Relaxed structures from a DFT study of the etch step (*Si)2SnCl2 → the surface without it + SnCl2(g) (SnCl2 leaving; once the site has reacted with 1 Cl2; Sn in place of the reacting Si atom) on Si(100)-(2×1), with one Cl on each dimer atom

They can include metastable forms, forms that only their symmetry keeps from distorting, and reference structures, such as a clean host or a free molecule. Many lattices were held, and may come from another functional. Learned potentials proposed many of the starting structures, and made any amorphous part.

A slab (10 Cl, 16 H, 55 Si and 1 Sn atoms), relaxed in r2SCAN+rVV10 with the first 32 atoms held:
82
Lattice="10.8715 0 0 0 10.8715 0 0 0 25" pbc="T T F"
H 0.805 0.805 6.004
H 6.24 0.804 6
H 1.913 1.913 6.004
H 7.35 1.914 6
H 3.523 3.523 6.004
H 8.958 3.522 6
H 4.63 4.63 6.004
H 10.068 4.632 6
H 0.804 6.24 6
H 6.241 6.241 6.004
H 1.914 7.35 6
H 7.348 7.348 6.004
H 3.522 8.958 6
H 8.959 8.959 6.004
H 4.632 10.068 6
H 10.066 10.066 6.004
Si 0 0 6.927
Si 5.436 0 6.927
Si 2.718 2.718 6.927
Si 8.154 2.718 6.927
Si 0 5.436 6.927
Si 5.436 5.436 6.927
Si 2.718 8.154 6.927
Si 8.154 8.154 6.927
Si 4.077 1.359 8.286
Si 9.513 1.359 8.286
Si 1.359 4.077 8.286
Si 6.795 4.077 8.286
Si 4.077 6.795 8.286
Si 9.513 6.795 8.286
Si 1.359 9.513 8.286
Si 6.795 9.513 8.286
Si 2.729 0.005 9.631
Si 8.13 0.03 9.631
Si 10.847 2.743 9.649
Si 2.703 5.445 9.641
Si 0.033 8.121 9.636
Si 5.433 8.142 9.621
Si 5.452 2.712 9.654
Si 8.162 5.413 9.663
Si 1.371 1.393 10.948
Si 9.513 9.511 10.883
Si 4.073 4.09 10.962
Si 6.766 6.772 10.971
Si 4.097 9.506 10.975
Si 6.805 1.378 11.069
Si 9.496 4.059 11.095
Si 1.362 6.761 11.069
Si 10.833 0.032 12.202
Si 8.185 8.142 12.211
Si 2.757 2.725 12.317
Si 5.357 5.461 12.357
Si 2.726 8.202 12.363
Si 5.481 10.796 12.371
Si 8.102 2.745 12.533
Si 0.024 5.38 12.481
Si 4.028 1.234 13.636
Si 1.267 9.555 13.587
Si 9.569 1.297 13.741
Si 9.431 6.794 13.673
Si 4.178 6.993 13.748
Si 6.949 9.48 13.678
Si 1.423 3.968 13.814
Si 6.634 4.163 13.842
Si 10.403 8.591 14.802
Si 2.202 0.378 14.874
Si 8.758 10.313 14.922
Si 0.522 2.123 14.951
Si 5.266 2.607 15.044
Si 7.648 5.979 14.989
Si 6.028 7.79 14.969
Sn 2.93 5.457 15.426
Cl 6.635 1.736 16.272
Cl 3.639 2.837 16.401
Cl 5.072 5.455 16.691
Cl 0.097 8.192 16.724
Cl 8.403 5.526 16.845
Cl 5.578 8.673 16.769
Cl 2.649 10.575 16.764
Cl 0.031 2.493 16.911
Cl 8.611 10.452 16.974
Cl 1.737 5.604 17.417

A slab (10 Cl, 16 H, 55 Si and 1 Sn atoms), relaxed in r2SCAN+rVV10 with the first 32 atoms held:
82
Lattice="10.8715 0 0 0 10.8715 0 0 0 25" pbc="T T F"
H 0.81 0.81 6
H 6.24 0.8 6
H 1.91 1.91 6
H 7.35 1.91 6
H 3.52 3.52 6
H 8.96 3.52 6
H 4.63 4.63 6
H 10.07 4.63 6
H 0.8 6.24 6
H 6.24 6.24 6
H 1.91 7.35 6
H 7.35 7.35 6
H 3.52 8.96 6
H 8.96 8.96 6
H 4.63 10.07 6
H 10.07 10.07 6
Si 0 0 6.93
Si 5.44 0 6.93
Si 2.72 2.72 6.93
Si 8.15 2.72 6.93
Si 0 5.44 6.93
Si 5.44 5.44 6.93
Si 2.72 8.15 6.93
Si 8.15 8.15 6.93
Si 4.08 1.36 8.29
Si 9.51 1.36 8.29
Si 1.36 4.08 8.29
Si 6.79 4.08 8.29
Si 4.08 6.79 8.29
Si 9.51 6.79 8.29
Si 1.36 9.51 8.29
Si 6.79 9.51 8.29
Si 8.141 0.009 9.644
Si 10.853 2.745 9.634
Si 2.689 5.46 9.64
Si 0.023 8.124 9.649
Si 5.432 8.153 9.64
Si 2.734 10.863 9.634
Si 5.459 2.704 9.652
Si 8.148 5.419 9.667
Si 1.356 1.374 10.921
Si 4.066 4.092 10.923
Si 9.508 9.491 10.935
Si 6.765 6.785 10.995
Si 4.102 9.519 11.016
Si 6.817 1.366 11.067
Si 9.519 4.077 11.062
Si 1.349 6.77 11.086
Si 10.851 0.025 12.228
Si 2.734 2.729 12.244
Si 5.33 5.449 12.329
Si 8.195 8.107 12.293
Si 2.735 8.189 12.391
Si 5.479 10.834 12.421
Si 8.182 2.722 12.47
Si 10.862 5.397 12.5
Si 4.021 1.357 13.624
Si 1.325 9.589 13.623
Si 1.358 3.88 13.743
Si 6.753 4.181 13.685
Si 6.906 9.451 13.721
Si 9.556 1.26 13.77
Si 9.488 6.814 13.833
Si 4.095 6.881 13.792
Si 2.277 0.443 14.892
Si 5.397 2.732 14.903
Si 10.468 8.677 14.89
Si 0.514 2.076 14.975
Si 7.598 5.958 14.984
Si 5.95 7.725 14.96
Si 8.72 10.286 14.962
Sn 2.44 5.558 15.397
Cl 0.046 5.56 16.039
Cl 6.585 1.583 16.095
Cl 4.304 3.727 16.385
Cl 2.967 0.009 16.777
Cl 0.334 8.593 16.809
Cl 7.795 5.375 16.946
Cl 5.552 8.299 16.885
Cl 0.123 2.365 16.97
Cl 8.5 10.393 17.014
Cl 2.877 6.193 17.627

A slab (8 Cl, 16 H and 55 Si atoms), relaxed in r2SCAN+rVV10 with the first 32 atoms held:
79
Lattice="10.8715 0 0 0 10.8715 0 0 0 25" pbc="T T F"
H 0.81 0.81 6
H 6.24 0.8 6
H 1.91 1.91 6
H 7.35 1.91 6
H 3.52 3.52 6
H 8.96 3.52 6
H 4.63 4.63 6
H 10.07 4.63 6
H 0.8 6.24 6
H 6.24 6.24 6
H 1.91 7.35 6
H 7.35 7.35 6
H 3.52 8.96 6
H 8.96 8.96 6
H 4.63 10.07 6
H 10.07 10.07 6
Si 0 0 6.93
Si 5.44 0 6.93
Si 2.72 2.72 6.93
Si 8.15 2.72 6.93
Si 0 5.44 6.93
Si 5.44 5.44 6.93
Si 2.72 8.15 6.93
Si 8.15 8.15 6.93
Si 4.08 1.36 8.29
Si 9.51 1.36 8.29
Si 1.36 4.08 8.29
Si 6.79 4.08 8.29
Si 4.08 6.79 8.29
Si 9.51 6.79 8.29
Si 1.36 9.51 8.29
Si 6.79 9.51 8.29
Si 8.134 0.016 9.644
Si 5.481 2.673 9.63
Si 10.862 2.735 9.641
Si 2.688 5.466 9.639
Si 5.417 8.162 9.644
Si 10.865 8.156 9.634
Si 8.165 5.412 9.668
Si 2.74 10.859 9.665
Si 4.094 4.058 10.857
Si 1.37 1.39 10.961
Si 1.326 6.827 11.039
Si 6.763 6.783 10.963
Si 9.498 9.525 10.954
Si 6.813 1.341 11.087
Si 9.53 4.057 11.074
Si 4.093 9.494 11.074
Si 10.869 0.03 12.27
Si 2.762 2.79 12.258
Si 5.363 5.389 12.259
Si 8.123 8.155 12.273
Si 0.016 5.444 12.445
Si 2.708 8.136 12.447
Si 8.192 2.69 12.479
Si 5.462 10.833 12.478
Si 4.03 1.407 13.679
Si 6.748 4.122 13.68
Si 1.677 4.305 13.693
Si 3.849 6.476 13.695
Si 9.427 6.827 13.703
Si 1.325 9.599 13.702
Si 9.645 1.34 13.807
Si 6.812 9.38 13.808
Si 2.236 0.554 14.922
Si 0.666 2.418 14.92
Si 7.601 5.916 14.923
Si 5.737 7.487 14.922
Si 10.444 8.581 14.876
Si 5.324 2.829 15.01
Si 8.743 10.281 15.008
Cl 4.156 4.002 16.248
Cl 6.465 1.684 16.266
Cl 0.201 7.959 16.739
Cl 2.758 0.088 16.859
Cl 0.148 2.836 16.869
Cl 8.069 5.397 16.859
Cl 5.321 8.004 16.873
Cl 8.584 10.439 17.061
